Relaxed surfaces of TlIn3O8FH5 (Pmn21)

Miller indices refer to the conventional cell with roughly a = 3.3 Å, b = 20.8 Å, c = 5.3 Å. A slab's termination, or an adsorbate's site, needn't be the most stable one. Unless it was free, the lattice is the bulk crystal's, which may come from another functional.

A (010) slab (2 F, 10 H, 6 In, 16 O and 2 Tl atoms), relaxed in r2SCAN+rVV10:
36
Lattice="3.3076 0 0 0 5.3437 0 0 0 34.7418" pbc="T T F"
H 0 2.39 7.17
O 0 1.99 8.045
F 1.654 4.514 8.35
In 1.654 2.653 9.205
H 1.654 0.103 9.454
O 1.654 0.713 10.279
O 0 3.366 10.509
H 0 2.751 11.335
In 0 5.311 11.609
O 0 1.879 12.56
O 1.654 4.569 12.756
In 1.654 2.644 13.683
H 1.654 0.093 14.039
O 1.654 0.737 14.838
O 0 3.336 15.006
H 0 2.771 15.852
Tl 0 5.329 16.259
O 0 2 17.208
O 1.654 4.672 17.534
Tl 1.654 2.657 18.482
H 1.654 0.099 18.89
O 1.654 0.664 19.736
O 0 3.408 19.903
H 0 2.764 20.702
In 0 5.316 21.059
O 0 1.897 21.986
O 1.654 4.551 22.181
In 1.654 2.639 23.133
H 1.654 0.079 23.407
O 1.654 0.694 24.233
O 0 3.385 24.463
H 0 2.775 25.288
In 0 5.325 25.537
F 0 1.842 26.392
O 1.654 4.662 26.697
H 1.654 5.062 27.572

A (010) slab (4 F, 20 H, 12 In, 32 O and 4 Tl atoms), relaxed in r2SCAN+rVV10 with the first 38 atoms held:
72
Lattice="3.3076 0 0 0 5.3437 0 0 0 55.5091" pbc="T T F"
O 0 2.003 17.232
O 1.654 4.674 17.51
Tl 1.654 2.678 18.461
H 1.654 0.119 18.869
O 1.654 0.684 19.702
O 0 3.425 19.863
H 0 2.788 20.654
In 0 5.335 21.022
O 0 1.914 21.936
O 1.654 4.58 22.132
In 1.654 2.663 23.055
H 1.654 0.118 23.39
O 1.654 0.73 24.2
O 0 3.412 24.365
H 0 2.83 25.178
In 0 5.337 25.506
F 0 1.885 26.354
O 1.654 4.651 26.564
H 1.654 4.674 27.542
H 0 2.003 27.967
O 0 1.979 28.945
F 1.654 4.557 29.156
In 1.654 2.666 30.003
H 1.654 0.158 30.331
O 1.654 0.74 31.144
O 0 3.402 31.309
H 0 2.79 32.119
In 0 5.334 32.454
O 0 1.908 33.377
O 1.654 4.586 33.574
In 1.654 2.663 34.487
H 1.654 0.116 34.855
O 1.654 0.753 35.646
O 0 3.355 35.807
H 0 2.791 36.64
Tl 0 0.007 37.048
O 0 2.003 37.999
O 1.654 4.674 38.277
H 0 2.416 7.172
O 0 2.003 8.041
F 1.654 4.524 8.349
In 1.654 2.662 9.205
H 1.654 0.11 9.449
O 1.654 0.721 10.275
O 0 3.375 10.507
H 0 2.76 11.334
In 0 5.32 11.606
O 0 1.889 12.556
O 1.654 4.577 12.754
In 1.654 2.653 13.681
H 1.654 0.102 14.032
O 1.654 0.747 14.831
O 0 3.337 15.008
H 0 2.778 15.854
Tl 0 0.001 16.252
Tl 1.654 2.673 39.257
H 1.654 0.106 39.655
O 1.654 0.666 40.501
O 0 3.419 40.678
H 0 2.774 41.477
In 0 5.325 41.828
O 0 1.905 42.755
O 1.654 4.56 42.953
In 1.654 2.648 43.903
H 1.654 0.088 44.175
O 1.654 0.703 45.002
O 0 3.392 45.234
H 0 2.782 46.06
In 0 5.333 46.304
F 0 1.852 47.16
O 1.654 4.675 47.468
H 1.654 5.088 48.337
